Relaxed structures: F-43m InAs(100) on Pnma YCuS2(100)

4 cells of InAs(100) on 3 of YCuS2(100), with [010] along [001]; the film is strained by +2.3% and −3.2% in the plane and +0.6% along its normal. The learned potential PET-MAD placed the film on the substrate, for up to three pairs of terminations. DFT then relaxed up to 6 Å on each side of the interface, with the rest of the substrate held and the rest of the film rigid, and the same atoms of each slab alone.

The interface (32 As, 18 Cu, 32 In, 36 S and 18 Y atoms), relaxed in r2SCAN+rVV10:
136
Lattice="0 6.2292 0 -11.7902 0 0 0 0 56" pbc="T T F"
S -8.839 4.713 6.559
S -4.909 4.713 6.559
S -0.979 4.713 6.559
Y -10.805 6.043 7.615
Y -6.875 6.043 7.615
Y -2.945 6.043 7.615
Cu -8.83 3.857 8.664
Cu -4.9 3.857 8.664
Cu -0.97 3.857 8.664
S -8.843 1.51 8.767
S -4.913 1.51 8.767
S -0.983 1.51 8.767
Cu -10.807 2.311 9.891
Cu -6.877 2.311 9.891
Cu -2.947 2.311 9.891
S -10.805 4.642 9.877
S -6.875 4.642 9.877
S -2.945 4.642 9.877
Y -8.842 6.207 11.1
Y -4.912 6.207 11.1
Y -0.982 6.207 11.1
S -10.808 1.491 12.032
S -6.878 1.491 12.032
S -2.948 1.491 12.032
S -8.843 4.606 13.263
S -4.913 4.606 13.263
S -0.983 4.606 13.263
Y -10.808 3.086 14.204
Y -6.878 3.086 14.204
Y -2.948 3.086 14.204
Cu -8.843 5.463 15.379
Cu -4.913 5.463 15.379
Cu -0.983 5.463 15.379
S -8.843 1.57 15.483
S -4.913 1.57 15.483
S -0.983 1.57 15.483
S -10.808 4.659 16.511
S -6.878 4.659 16.511
S -2.948 4.659 16.511
Cu -10.808 0.766 16.615
Cu -6.878 0.766 16.615
Cu -2.948 0.766 16.615
Y -8.843 3.143 17.791
Y -4.913 3.143 17.791
Y -0.983 3.143 17.791
S -10.808 1.623 18.731
S -6.878 1.623 18.731
S -2.948 1.623 18.731
S -8.843 4.738 19.962
S -4.913 4.738 19.962
S -0.983 4.738 19.962
Y -10.785 0.016 20.855
Y -3.004 0.041 20.87
Y -6.851 0.038 20.951
S -0.958 1.621 21.945
S -4.929 1.592 22.012
Cu -8.818 3.906 22.096
Cu -4.96 3.922 22.078
Cu -0.952 3.953 22.088
S -8.856 1.558 22.22
Cu -2.936 2.448 22.876
Cu -6.832 2.429 23.108
Cu -10.863 2.402 23.172
S -10.793 4.739 23.25
S -2.995 4.745 23.267
S -6.876 4.733 23.366
Y -1.019 0.158 24.173
Y -8.946 0.145 24.573
S -3.061 1.663 24.971
S -6.645 1.393 25.162
Y -4.792 5.775 25.203
S -11.022 1.635 25.302
In -1.751 2.192 27.099
In -7.503 2.294 27.347
As -0.131 4.103 27.642
As -5.868 4.199 27.743
As -9.247 0.484 27.779
As -3.421 0.376 27.936
In -10.633 2.316 29.232
In -4.633 2.3 29.331
In -1.668 5.311 29.43
In -7.587 5.442 29.407
As -9.096 3.805 30.842
As -6.123 0.776 30.908
As -0.238 0.756 30.876
As -3.197 3.806 30.924
In -7.619 2.278 32.415
In -1.724 2.278 32.415
In -10.567 5.392 32.415
In -4.672 5.392 32.415
As -9.093 0.72 33.946
As -3.198 0.72 33.946
As -6.146 3.835 33.946
As -0.251 3.835 33.946
In -10.567 2.278 35.477
In -4.672 2.278 35.477
In -7.619 5.392 35.477
In -1.724 5.392 35.477
As -6.146 0.72 37.008
As -0.251 0.72 37.008
As -9.093 3.835 37.008
As -3.198 3.835 37.008
In -7.619 2.278 38.539
In -1.724 2.278 38.539
In -10.567 5.392 38.539
In -4.672 5.392 38.539
As -9.093 0.72 40.07
As -3.198 0.72 40.07
As -6.146 3.835 40.07
As -0.251 3.835 40.07
In -10.567 2.278 41.601
In -4.672 2.278 41.601
In -7.619 5.392 41.601
In -1.724 5.392 41.601
As -6.146 0.72 43.132
As -0.251 0.72 43.132
As -9.093 3.835 43.132
As -3.198 3.835 43.132
In -7.619 2.278 44.663
In -1.724 2.278 44.663
In -10.567 5.392 44.663
In -4.672 5.392 44.663
As -9.106 0.724 46.183
As -3.211 0.724 46.183
As -6.129 3.83 46.186
As -0.234 3.83 46.186
In -7.622 5.393 47.707
In -1.726 5.393 47.707
In -10.566 2.272 47.758
In -4.671 2.272 47.758
As -6.412 0.952 49.342
As -0.517 0.952 49.342
As -8.83 3.607 49.339
As -2.935 3.607 49.339
In -10.578 5.384 49.47
In -4.683 5.384 49.47

The strained slab of F-43m InAs(100) alone (32 As and 32 In atoms), relaxed in r2SCAN+rVV10:
64
Lattice="0 6.2292 0 -11.7902 0 0 0 0 35.84" pbc="T T F"
In -7.625 2.281 6.897
In -1.73 2.281 6.897
As -9.353 0.502 7.101
As -3.458 0.502 7.101
As -5.896 4.059 7.101
As -0.001 4.059 7.101
In -7.625 5.395 8.702
In -1.73 5.395 8.702
In -10.573 2.28 8.753
In -4.678 2.28 8.753
As -6.163 0.716 10.273
As -0.268 0.716 10.273
As -9.084 3.841 10.272
As -3.189 3.841 10.272
In -7.623 2.278 11.797
In -1.728 2.278 11.797
In -10.571 5.393 11.797
In -4.676 5.393 11.797
As -9.097 0.721 13.328
As -3.202 0.721 13.328
As -6.149 3.836 13.328
As -0.254 3.836 13.328
In -10.571 2.278 14.859
In -4.676 2.278 14.859
In -7.623 5.393 14.859
In -1.728 5.393 14.859
As -6.149 0.721 16.39
As -0.254 0.721 16.39
As -9.097 3.836 16.39
As -3.202 3.836 16.39
In -7.623 2.278 17.921
In -1.728 2.278 17.921
In -10.571 5.393 17.921
In -4.676 5.393 17.921
As -9.097 0.721 19.452
As -3.202 0.721 19.452
As -6.149 3.836 19.452
As -0.254 3.836 19.452
In -10.571 2.278 20.983
In -4.676 2.278 20.983
In -7.623 5.393 20.983
In -1.728 5.393 20.983
As -6.149 0.721 22.514
As -0.254 0.721 22.514
As -9.097 3.836 22.514
As -3.202 3.836 22.514
In -7.623 2.278 24.045
In -1.728 2.278 24.045
In -10.571 5.393 24.045
In -4.676 5.393 24.045
As -9.11 0.724 25.565
As -3.214 0.724 25.565
As -6.133 3.831 25.568
As -0.238 3.831 25.568
In -10.57 2.272 27.14
In -4.675 2.272 27.14
In -7.625 5.393 27.089
In -1.73 5.393 27.089
As -6.416 0.952 28.724
As -0.521 0.952 28.724
As -8.834 3.608 28.721
As -2.939 3.608 28.721
In -10.582 5.385 28.852
In -4.686 5.385 28.852

The interface (32 As, 18 Cu, 32 In, 36 S and 18 Y atoms), relaxed in r2SCAN+rVV10:
136
Lattice="0 6.2292 0 -11.7902 0 0 0 0 57.6" pbc="T T F"
S -8.839 4.713 6.551
S -4.909 4.713 6.551
S -0.979 4.713 6.551
Y -10.805 6.043 7.607
Y -6.875 6.043 7.607
Y -2.945 6.043 7.607
Cu -8.83 3.857 8.655
Cu -4.9 3.857 8.655
Cu -0.97 3.857 8.655
S -8.843 1.51 8.758
S -4.913 1.51 8.758
S -0.983 1.51 8.758
Cu -10.807 2.311 9.882
Cu -6.877 2.311 9.882
Cu -2.947 2.311 9.882
S -10.805 4.642 9.868
S -6.875 4.642 9.868
S -2.945 4.642 9.868
Y -8.842 6.207 11.091
Y -4.912 6.207 11.091
Y -0.982 6.207 11.091
S -10.808 1.491 12.024
S -6.878 1.491 12.024
S -2.948 1.491 12.024
S -8.843 4.606 13.255
S -4.913 4.606 13.255
S -0.983 4.606 13.255
Y -10.808 3.086 14.195
Y -6.878 3.086 14.195
Y -2.948 3.086 14.195
Cu -8.843 5.463 15.37
Cu -4.913 5.463 15.37
Cu -0.983 5.463 15.37
S -8.843 1.57 15.475
S -4.913 1.57 15.475
S -0.983 1.57 15.475
S -10.808 4.659 16.503
S -6.878 4.659 16.503
S -2.948 4.659 16.503
Cu -10.808 0.766 16.607
Cu -6.878 0.766 16.607
Cu -2.948 0.766 16.607
Y -8.843 3.143 17.782
Y -4.913 3.143 17.782
Y -0.983 3.143 17.782
S -10.808 1.623 18.723
S -6.878 1.623 18.723
S -2.948 1.623 18.723
S -8.843 4.738 19.953
S -4.913 4.738 19.953
S -0.983 4.738 19.953
Y -10.814 0.022 20.928
Y -6.891 0.014 20.881
Y -2.929 0.018 20.883
Cu -8.864 3.897 22.094
Cu -4.961 3.868 22.054
Cu -0.97 3.864 22.073
S -4.923 1.536 22.158
S -0.968 1.525 22.23
S -8.848 1.554 22.219
S -2.988 4.612 23.102
S -10.804 4.639 23.23
S -6.884 4.648 23.192
Cu -6.878 2.313 23.403
Cu -2.954 2.271 23.35
Cu -10.823 2.294 23.521
Y -4.891 6.193 24.309
Y -8.809 0.004 24.494
Y -1.045 6.1 24.533
S -3.045 1.329 25.464
S -6.751 1.442 25.514
S -10.846 1.336 25.632
As -1.855 4.127 26.36
As -8.799 4.205 26.445
In -11.391 3.408 27.288
In -6.674 3.199 27.597
In -2.635 6.02 27.888
In -9.126 6.066 28.185
As -4.793 4.636 28.988
As -1.555 1.74 29.186
As -7.664 1.557 29.392
As -10.807 4.65 29.553
In -3.347 3.022 30.683
In -6.184 6.043 30.792
In -0.564 0.051 30.895
In -9.253 3.04 30.883
As -10.711 1.468 32.348
As -4.816 1.468 32.348
As -7.763 4.582 32.348
As -1.868 4.582 32.348
In -6.29 3.025 33.879
In -0.394 3.025 33.879
In -9.237 6.139 33.879
In -3.342 6.139 33.879
As -7.763 1.468 35.41
As -1.868 1.468 35.41
As -10.711 4.582 35.41
As -4.816 4.582 35.41
In -9.237 3.025 36.941
In -3.342 3.025 36.941
In -6.29 6.139 36.941
In -0.394 6.139 36.941
As -10.711 1.468 38.472
As -4.816 1.468 38.472
As -7.763 4.582 38.472
As -1.868 4.582 38.472
In -6.29 3.025 40.003
In -0.394 3.025 40.003
In -9.237 6.139 40.003
In -3.342 6.139 40.003
As -7.763 1.468 41.535
As -1.868 1.468 41.535
As -10.711 4.582 41.535
As -4.816 4.582 41.535
In -9.237 3.025 43.066
In -3.342 3.025 43.066
In -6.29 6.139 43.066
In -0.394 6.139 43.066
As -10.711 1.468 44.597
As -4.816 1.468 44.597
As -7.763 4.582 44.597
As -1.868 4.582 44.597
In -6.301 3.048 46.119
In -0.406 3.048 46.119
In -9.229 6.111 46.117
In -3.334 6.111 46.117
As -7.768 1.466 47.646
As -1.873 1.466 47.646
As -10.717 4.585 47.702
As -4.822 4.585 47.702
In -5.945 0.275 49.135
In -0.049 0.275 49.135
In -9.592 2.663 49.123
In -3.697 2.663 49.123
As -10.71 1.473 51.056
As -4.815 1.473 51.056

The strained slab of F-43m InAs(100) alone (32 As and 32 In atoms), relaxed in r2SCAN+rVV10:
64
Lattice="0 6.2292 0 -11.7902 0 0 0 0 38.4" pbc="T T F"
As -7.985 4.269 6.626
As -1.683 4.61 6.615
In -6.647 3.289 8.52
In -0.715 3.263 8.517
In -2.964 5.643 8.521
In -8.899 5.666 8.518
As -7.739 1.338 9.958
As -1.872 1.359 9.959
As -10.705 4.465 10.039
As -4.808 4.466 10.011
In -9.23 2.879 11.538
In -3.341 2.886 11.544
In -6.28 6.036 11.547
In -0.39 6.042 11.541
As -10.703 1.344 13.072
As -4.808 1.344 13.072
As -7.755 4.458 13.072
As -1.86 4.458 13.072
In -6.282 2.901 14.603
In -0.386 2.901 14.603
In -9.229 6.016 14.603
In -3.334 6.016 14.603
As -7.755 1.344 16.134
As -1.86 1.344 16.134
As -10.703 4.458 16.134
As -4.808 4.458 16.134
In -9.229 2.901 17.665
In -3.334 2.901 17.665
In -6.282 6.016 17.665
In -0.386 6.016 17.665
As -10.703 1.344 19.196
As -4.808 1.344 19.196
As -7.755 4.458 19.196
As -1.86 4.458 19.196
In -6.282 2.901 20.727
In -0.386 2.901 20.727
In -9.229 6.016 20.727
In -3.334 6.016 20.727
As -7.755 1.344 22.258
As -1.86 1.344 22.258
As -10.703 4.458 22.258
As -4.808 4.458 22.258
In -9.229 2.901 23.789
In -3.334 2.901 23.789
In -6.282 6.016 23.789
In -0.386 6.016 23.789
As -10.703 1.344 25.32
As -4.808 1.344 25.32
As -7.755 4.458 25.32
As -1.86 4.458 25.32
In -6.293 2.925 26.843
In -0.398 2.925 26.843
In -9.222 5.987 26.84
In -3.326 5.987 26.84
As -7.76 1.343 28.37
As -1.865 1.343 28.37
As -10.709 4.461 28.426
As -4.814 4.461 28.426
In -9.584 2.539 29.847
In -3.689 2.539 29.847
In -5.937 0.151 29.858
In -0.042 0.151 29.858
As -10.702 1.35 31.78
As -4.807 1.35 31.78
